Computed properties of TaNiAl (Imma)

TaNiAl was modelled from TiCuAl (Imma; itself a constructed crystal) by replacing Ti by Ta, then replacing Cu by Ag, then replacing Ag by Ni.

How was it computed?
Our DFT code relaxed the cell in r2SCAN, with our DFT code's soft PAW datasets, plane waves to 500 eV, Gaussian smearing of 0.1 eV. A copy was also relaxed with the hybrid HSE06 (our DFT code) and PBEsol (our DFT code).

Computing times, on virtual CPUs of a shared AMD EPYC server
Method | k-points | One run
r2SCAN (our DFT code) | 10×10×10 | 77 s on 1 CPU
PBEsol (our DFT code) | 10×10×10 | 42 s on 1 CPU
r2SCAN+rVV10 (our DFT code) | 10×10×10 | 1.7 min on 2 CPUs
HSE06 (our DFT code) | 8×8×8 | 92 s on 4 CPUs
HSEsol (our DFT code) | 8×8×8 | 46 s on 4 CPUs
RPA@r2SCAN (VASP) | n/a | not given
PBEsol+DMFT (w2dynamics) | 10×10×10 | not given
One run is the wall time to compute the 6-atom cell from scratch, at fixed geometry with those k-points, plus any analysis of its bands, orbitals and charges, which differs between methods. The RPA's time for a cell covers about twenty starts of its program, on the primitive cell and several k-meshes, which count as one run. DMFT's k-points and times are for primitive cells, which can have fewer atoms, and one run covers its bands and all the iterations of its loop.

The properties listed below are for a state with no moment on Ni. HSE06 tends to make a metal's bands too wide and its moments too large, so a GGA is often nearer to measurement. The density of states is a broadened average over interpolated bands, and can be 20% or more from the value at the Fermi level itself.

Where are the atoms?
The crystal is orthorhombic (Imma). Its primitive cell in POSCAR format:
TaNiAl
1.0
-2.4256 2.4959 3.4236
2.4256 -2.4959 3.4236
2.4256 2.4959 -3.4236
Al Ta Ni
2 2 2
Direct
0.5 0 0.5
0 0 0
0.3762 0.6262 0.75
0.6238 0.3738 0.25
0 0.5 0
0 0 0.5

What does the calculation predict?
Property | Method and value
Formation energy (eV/atom) | r2SCAN gives −0.487, HSE06 gives −0.462, PBEsol gives −0.460
Volume per atom (Å³) | r2SCAN gives 13.82, HSE06 gives 13.82, PBEsol gives 13.68
Bulk modulus (GPa) | PBEsol gives 203
Density of states at E_F (states/eV per atom) | r2SCAN gives 0.79, HSE06 gives 0.59, PBEsol gives 0.88
Shear modulus (GPa) | PBEsol gives 128
Debye temperature from elasticity (K) | PBEsol gives 476

It has no band gap in r2SCAN, and the states at the Fermi level are mainly Ta d and Ni d. It has none in HSE06 or HSEsol either. Dynamical mean-field theory (PBEsol+DMFT in w2dynamics; U = 8.5 eV and J = 0.93 eV on Ni d) describes the paramagnet at 600 K. Such results depend on U and J. The paramagnet is a Fermi liquid. It has a mass enhancement of 1.1 and no large unscreened d moment.

What is known of its stability?
At 0 K, r2SCAN finds no imaginary vibration at the zone centre. The RPA's numerical error is about 5 meV per atom in a crystal with a clear gap and 15 in one without, or at times three times that, so it doesn't resolve smaller differences. Its formation energies count from magnetic elements whose own energies can be 0.1 to 0.2 eV per atom off. In RPA@r2SCAN (VASP), at the r2SCAN geometry, this crystal's formation energy from the elements is −0.434 eV/atom.